Relaxed structures from a DFT study of the reaction SiH3* + H* → SiH2* + H2(g) (elimination from an adsorbed fragment; the group's H leaves with the other site's H) at two bonded surface atoms (Ge-SiH3 and Ge-H) on otherwise H-covered Ge(110)

They can include metastable forms and reference structures, such as a clean host or a free molecule. Learned potentials proposed many of the starting structures, and made any amorphous part.

A slab (Ge60H26Si), relaxed in r2SCAN+rVV10 with the first 24 atoms held:
87
Lattice="12.0007 0 0 0 11.3144 0 0 0 30" pbc="T T F"
H 0 0.889 6
H 4 0.889 6
H 8.001 0.889 6
H 2 3.354 6
H 6 3.354 6
H 10.001 3.354 6
H 0 6.546 6
H 4 6.546 6
H 8.001 6.546 6
H 2 9.011 6
H 6 9.011 6
H 10.001 9.011 6
Ge 0 0 7.257
Ge 4 0 7.257
Ge 8.001 0 7.257
Ge 2 4.243 7.257
Ge 6 4.243 7.257
Ge 10.001 4.243 7.257
Ge 0 5.657 7.257
Ge 4 5.657 7.257
Ge 8.001 5.657 7.257
Ge 2 9.9 7.257
Ge 6 9.9 7.257
Ge 10.001 9.9 7.257
Ge 0.001 1.416 9.235
Ge 4 1.414 9.238
Ge 7.999 1.416 9.235
Ge 2.002 2.829 9.236
Ge 5.998 2.829 9.236
Ge 10 2.827 9.235
Ge 0.001 7.073 9.235
Ge 4 7.071 9.243
Ge 7.998 7.073 9.235
Ge 2.001 8.484 9.235
Ge 5.999 8.484 9.235
Ge 10 8.482 9.235
Ge 2.003 4.242 11.229
Ge 5.996 4.242 11.229
Ge 10 4.25 11.221
Ge 0.002 5.659 11.227
Ge 4 5.663 11.246
Ge 7.997 5.659 11.227
Ge 1.999 9.897 11.227
Ge 6 9.897 11.227
Ge 10 9.896 11.225
Ge 4 11.311 11.229
Ge 8.002 11.312 11.223
Ge 11.999 11.312 11.223
Ge 4 1.398 13.23
Ge 8.007 1.422 13.207
Ge 11.993 1.423 13.207
Ge 2.002 2.818 13.214
Ge 5.998 2.817 13.214
Ge 10 2.841 13.212
Ge 8.001 7.07 13.223
Ge 11.999 7.069 13.223
Ge 1.994 8.488 13.224
Ge 6.005 8.489 13.224
Ge 10 8.485 13.222
Ge 4 7.081 13.25
Ge 8.01 0.005 15.18
Ge 11.99 0.006 15.18
Ge 2.009 4.25 15.179
Ge 5.99 4.25 15.178
Ge 10 4.259 15.192
Ge 0.006 5.636 15.192
Ge 7.992 5.635 15.191
Ge 3.999 5.656 15.237
Ge 1.975 9.925 15.19
Ge 6.024 9.926 15.189
Ge 10 9.924 15.188
Ge 3.999 11.281 15.211
H 8.01 0.9 16.433
H 11.989 0.901 16.434
H 2.006 3.363 16.44
H 5.992 3.363 16.439
H 10 3.355 16.44
H 0.013 6.533 16.445
H 7.985 6.532 16.445
H 1.908 9.03 16.439
H 6.09 9.031 16.44
H 10 9.037 16.447
H 3.999 0.87 16.459
H 3.998 8.192 17.336
Si 4.002 6.712 17.384
H 2.796 6.257 18.124
H 5.213 6.263 18.119

A slab (Ge60H24Si), relaxed in r2SCAN+rVV10 with the first 24 atoms held:
85
Lattice="12.0007 0 0 0 11.3144 0 0 0 30" pbc="T T F"
H 0 0.889 6
H 4 0.889 6
H 8.001 0.889 6
H 2 3.354 6
H 6 3.354 6
H 10.001 3.354 6
H 0 6.546 6
H 4 6.546 6
H 8.001 6.546 6
H 2 9.011 6
H 6 9.011 6
H 10.001 9.011 6
Ge 0 0 7.257
Ge 4 0 7.257
Ge 8.001 0 7.257
Ge 2 4.243 7.257
Ge 6 4.243 7.257
Ge 10.001 4.243 7.257
Ge 0 5.657 7.257
Ge 4 5.657 7.257
Ge 8.001 5.657 7.257
Ge 2 9.9 7.257
Ge 6 9.9 7.257
Ge 10.001 9.9 7.257
Ge 0.006 1.417 9.235
Ge 3.995 1.425 9.228
Ge 8.004 1.422 9.231
Ge 1.996 2.834 9.247
Ge 6.001 2.827 9.237
Ge 10.007 2.83 9.239
Ge 0 7.061 9.245
Ge 3.997 7.069 9.236
Ge 8.008 7.074 9.236
Ge 1.997 8.482 9.234
Ge 6 8.473 9.225
Ge 10.009 8.49 9.241
Ge 0.014 0.03 11.243
Ge 3.982 0.023 11.229
Ge 8.015 0.002 11.227
Ge 6 4.241 11.227
Ge 10 4.231 11.237
Ge 3.986 5.643 11.217
Ge 0.008 5.652 11.244
Ge 8.005 5.652 11.22
Ge 1.995 9.903 11.221
Ge 5.993 9.94 11.185
Ge 10.023 9.91 11.235
Ge 1.999 4.216 11.267
Ge 5.988 8.425 13.13
Ge 7.988 1.417 13.219
Ge 0.046 1.473 13.227
Ge 3.96 1.481 13.193
Ge 5.995 2.836 13.234
Ge 3.976 7.034 13.219
Ge 8.027 7.066 13.208
Ge 1.996 8.473 13.199
Ge 10.028 8.47 13.209
Ge 10.014 2.833 13.252
Ge 0.015 7.03 13.26
Ge 2 2.975 13.392
Ge 5.94 10.014 14.937
Ge 3.929 0.017 15.171
Ge 11.98 0.02 15.178
Ge 5.99 4.302 15.178
Ge 10.056 4.295 15.202
Ge 0.132 5.59 15.238
Ge 3.943 5.649 15.241
Ge 8.025 5.637 15.179
Ge 1.953 9.918 15.162
Ge 10.021 9.892 15.185
Ge 8.009 11.259 15.217
Ge 2.04 4.051 15.671
H 5.336 8.381 16.271
H 4.045 0.864 16.45
H 6.01 3.401 16.431
H 9.983 3.378 16.442
H 8.019 6.572 16.407
H 11.95 6.571 16.422
H 1.97 9.058 16.436
H 7.914 0.822 16.478
H 11.991 0.869 16.462
H 10.032 9.023 16.456
Si 4.612 7.191 16.946
H 3.534 7.806 17.761
H 5.626 6.613 17.866

A slab (Ge60H24Si), relaxed in r2SCAN+rVV10 with the first 24 atoms held:
85
Lattice="12.0007 0 0 0 11.3144 0 0 0 30" pbc="T T F"
H 0 0.889 6
H 4 0.889 6
H 8.001 0.889 6
H 2 3.354 6
H 6 3.354 6
H 10.001 3.354 6
H 0 6.546 6
H 4 6.546 6
H 8.001 6.546 6
H 2 9.011 6
H 6 9.011 6
H 10.001 9.011 6
Ge 0 0 7.257
Ge 4 0 7.257
Ge 8.001 0 7.257
Ge 2 4.243 7.257
Ge 6 4.243 7.257
Ge 10.001 4.243 7.257
Ge 0 5.657 7.257
Ge 4 5.657 7.257
Ge 8.001 5.657 7.257
Ge 2 9.9 7.257
Ge 6 9.9 7.257
Ge 10.001 9.9 7.257
Ge 0.001 1.422 9.234
Ge 3.997 1.42 9.234
Ge 7.999 1.427 9.228
Ge 5.995 2.833 9.233
Ge 10.001 2.831 9.234
Ge 0.005 7.067 9.233
Ge 7.998 7.068 9.234
Ge 2.002 8.48 9.234
Ge 5.998 8.478 9.235
Ge 10 8.472 9.228
Ge 2.002 2.84 9.255
Ge 3.997 7.06 9.255
Ge 8.009 0.006 11.208
Ge 5.997 4.244 11.226
Ge 10.001 4.241 11.228
Ge 0.002 5.656 11.226
Ge 7.999 5.657 11.228
Ge 1.997 9.906 11.215
Ge 6.011 9.911 11.211
Ge 9.99 9.893 11.207
Ge 4.002 11.308 11.215
Ge 11.988 11.303 11.21
Ge 2 4.233 11.283
Ge 3.999 5.666 11.282
Ge 4.027 1.379 13.222
Ge 8.015 1.401 13.209
Ge 11.973 1.37 13.22
Ge 1.995 2.729 13.24
Ge 6.018 2.802 13.192
Ge 10.004 2.826 13.221
Ge 7.995 7.073 13.22
Ge 11.981 7.097 13.19
Ge 4.003 7.171 13.239
Ge 1.971 8.52 13.22
Ge 6.026 8.529 13.22
Ge 9.984 8.499 13.208
Ge 1.992 4.23 15.142
Ge 5.974 4.243 15.134
Ge 0.021 5.659 15.134
Ge 4.006 5.675 15.145
Ge 10.015 4.275 15.18
Ge 7.983 5.625 15.179
Ge 1.992 9.922 15.208
Ge 6.017 9.925 15.213
Ge 9.99 9.901 15.2
Ge 4.006 11.289 15.208
Ge 8.011 11.311 15.2
Ge 11.983 11.288 15.212
H 3.998 0.898 16.442
H 8.029 0.912 16.439
H 11.973 0.898 16.444
H 5.958 3.36 16.396
H 10.036 3.388 16.44
H 0.038 6.543 16.397
H 7.962 6.512 16.439
H 2 8.996 16.441
H 6.027 9 16.445
H 9.975 8.985 16.439
Si 2.996 4.953 17.165
H 3.907 4.127 17.996
H 2.084 5.778 17.997
